Relaxed structures from a DFT study of Mo (Im-3m); in shear on (110) along [1-10]

They can include metastable forms, forms that only their symmetry keeps from distorting, and reference structures, such as a clean host or a free molecule. Many lattices were held, and may come from another functional.

The crystal (Mo), relaxed in r2SCAN with its shear strain held at 1.4% and its other strains free:
{"group": "Immm", "cell": {"a": 3.13, "b": 3.151, "c": 3.174}, "sites": [["Mo", "2a", 0, 0, 0]]}

The crystal (Mo), relaxed in r2SCAN with its shear strain held at 3.5% and its other strains free:
{"group": "C2/m", "cell": {"a": 4.456, "b": 3.15, "c": 3.098, "beta": 133.94}, "sites": [["Mo", "2a", 0, 0, 0]]}

The crystal (Mo), relaxed in r2SCAN with its shear strain held at 7% and its other strains free:
{"group": "C2/m", "cell": {"a": 4.45, "b": 3.149, "c": 3.048, "beta": 132.75}, "sites": [["Mo", "2a", 0, 0, 0]]}

The crystal (Mo), relaxed in r2SCAN with its shear strain held at 10.5% and its other strains free:
{"group": "C2/m", "cell": {"a": 4.435, "b": 3.146, "c": 3.001, "beta": 131.38}, "sites": [["Mo", "2a", 0, 0, 0]]}

The crystal (Mo), relaxed in r2SCAN with its shear strain held at 14% and its other strains free:
{"group": "C2/m", "cell": {"a": 4.407, "b": 3.143, "c": 2.959, "beta": 129.73}, "sites": [["Mo", "2a", 0, 0, 0]]}

The crystal (Mo), relaxed in r2SCAN with its shear strain held at 17.5% and its other strains free:
{"group": "C2/m", "cell": {"a": 4.357, "b": 3.144, "c": 2.922, "beta": 127.74}, "sites": [["Mo", "2a", 0, 0, 0]]}

The crystal (Mo), relaxed in r2SCAN with its shear strain held at 21% and its other strains free:
{"group": "C2/m", "cell": {"a": 4.304, "b": 3.139, "c": 2.894, "beta": 125.58}, "sites": [["Mo", "2a", 0, 0, 0]]}

The crystal (Mo), relaxed in r2SCAN with its shear strain held at 19.25% and its other strains free:
{"group": "C2/m", "cell": {"a": 4.327, "b": 3.144, "c": 2.906, "beta": 126.64}, "sites": [["Mo", "2a", 0, 0, 0]]}

The crystal (Mo), relaxed in r2SCAN with its shear strain held at 18.37% and its other strains free:
{"group": "C2/m", "cell": {"a": 4.339, "b": 3.145, "c": 2.913, "beta": 127.17}, "sites": [["Mo", "2a", 0, 0, 0]]}

The crystal (Mo), relaxed in r2SCAN with its shear strain held at 15.75% and its other strains free:
{"group": "C2/m", "cell": {"a": 4.382, "b": 3.144, "c": 2.939, "beta": 128.76}, "sites": [["Mo", "2a", 0, 0, 0]]}

The crystal (Mo), relaxed in PBEsol with its shear strain held at 1.4% and its other strains free:
{"group": "Immm", "cell": {"a": 3.109, "b": 3.13, "c": 3.153}, "sites": [["Mo", "2a", 0, 0, 0]]}

The crystal (Mo), relaxed in PBEsol with its shear strain held at 3.5% and its other strains free:
{"group": "C2/m", "cell": {"a": 4.426, "b": 3.13, "c": 3.077, "beta": 133.95}, "sites": [["Mo", "2a", 0, 0, 0]]}

The crystal (Mo), relaxed in PBEsol with its shear strain held at 7% and its other strains free:
{"group": "C2/m", "cell": {"a": 4.422, "b": 3.128, "c": 3.027, "beta": 132.77}, "sites": [["Mo", "2a", 0, 0, 0]]}

The crystal (Mo), relaxed in PBEsol with its shear strain held at 10.5% and its other strains free:
{"group": "C2/m", "cell": {"a": 4.411, "b": 3.125, "c": 2.981, "beta": 131.44}, "sites": [["Mo", "2a", 0, 0, 0]]}

The crystal (Mo), relaxed in PBEsol with its shear strain held at 14% and its other strains free:
{"group": "C2/m", "cell": {"a": 4.386, "b": 3.122, "c": 2.939, "beta": 129.84}, "sites": [["Mo", "2a", 0, 0, 0]]}

The crystal (Mo), relaxed in PBEsol with its shear strain held at 17.5% and its other strains free:
{"group": "C2/m", "cell": {"a": 4.343, "b": 3.119, "c": 2.902, "beta": 127.94}, "sites": [["Mo", "2a", 0, 0, 0]]}

The crystal (Mo), relaxed in PBEsol with its shear strain held at 21% and its other strains free:
{"group": "C2/m", "cell": {"a": 4.296, "b": 3.102, "c": 2.88, "beta": 125.76}, "sites": [["Mo", "2a", 0, 0, 0]]}

The crystal (Mo), relaxed in PBEsol with its shear strain held at 19.25% and its other strains free:
{"group": "C2/m", "cell": {"a": 4.317, "b": 3.112, "c": 2.89, "beta": 126.83}, "sites": [["Mo", "2a", 0, 0, 0]]}

The crystal (Mo), relaxed in PBEsol with its shear strain held at 18.37% and its other strains free:
{"group": "C2/m", "cell": {"a": 4.328, "b": 3.118, "c": 2.894, "beta": 127.39}, "sites": [["Mo", "2a", 0, 0, 0]]}

The crystal (Mo), relaxed in PBEsol with its shear strain held at 15.97% and its other strains free:
{"group": "C2/m", "cell": {"a": 4.361, "b": 3.121, "c": 2.917, "beta": 128.77}, "sites": [["Mo", "2a", 0, 0, 0]]}

The crystal (Mo), relaxed in RPBE with its shear strain held at 1.4% and its other strains free:
{"group": "Immm", "cell": {"a": 3.154, "b": 3.175, "c": 3.198}, "sites": [["Mo", "2a", 0, 0, 0]]}

The crystal (Mo), relaxed in RPBE with its shear strain held at 3.5% and its other strains free:
{"group": "C2/m", "cell": {"a": 4.49, "b": 3.175, "c": 3.122, "beta": 133.95}, "sites": [["Mo", "2a", 0, 0, 0]]}

The crystal (Mo), relaxed in RPBE with its shear strain held at 7% and its other strains free:
{"group": "C2/m", "cell": {"a": 4.485, "b": 3.173, "c": 3.071, "beta": 132.77}, "sites": [["Mo", "2a", 0, 0, 0]]}

The crystal (Mo), relaxed in RPBE with its shear strain held at 10.5% and its other strains free:
{"group": "C2/m", "cell": {"a": 4.474, "b": 3.17, "c": 3.025, "beta": 131.42}, "sites": [["Mo", "2a", 0, 0, 0]]}

The crystal (Mo), relaxed in RPBE with its shear strain held at 14% and its other strains free:
{"group": "C2/m", "cell": {"a": 4.449, "b": 3.166, "c": 2.982, "beta": 129.82}, "sites": [["Mo", "2a", 0, 0, 0]]}

The crystal (Mo), relaxed in RPBE with its shear strain held at 17.5% and its other strains free:
{"group": "C2/m", "cell": {"a": 4.404, "b": 3.164, "c": 2.946, "beta": 127.9}, "sites": [["Mo", "2a", 0, 0, 0]]}

The crystal (Mo), relaxed in RPBE with its shear strain held at 21% and its other strains free:
{"group": "C2/m", "cell": {"a": 4.356, "b": 3.15, "c": 2.922, "beta": 125.74}, "sites": [["Mo", "2a", 0, 0, 0]]}

The crystal (Mo), relaxed in RPBE with its shear strain held at 19.25% and its other strains free:
{"group": "C2/m", "cell": {"a": 4.378, "b": 3.161, "c": 2.931, "beta": 126.82}, "sites": [["Mo", "2a", 0, 0, 0]]}

The crystal (Mo), relaxed in RPBE with its shear strain held at 18.37% and its other strains free:
{"group": "C2/m", "cell": {"a": 4.391, "b": 3.164, "c": 2.937, "beta": 127.37}, "sites": [["Mo", "2a", 0, 0, 0]]}

The crystal (Mo), relaxed in RPBE with its shear strain held at 15.88% and its other strains free:
{"group": "C2/m", "cell": {"a": 4.425, "b": 3.165, "c": 2.962, "beta": 128.81}, "sites": [["Mo", "2a", 0, 0, 0]]}
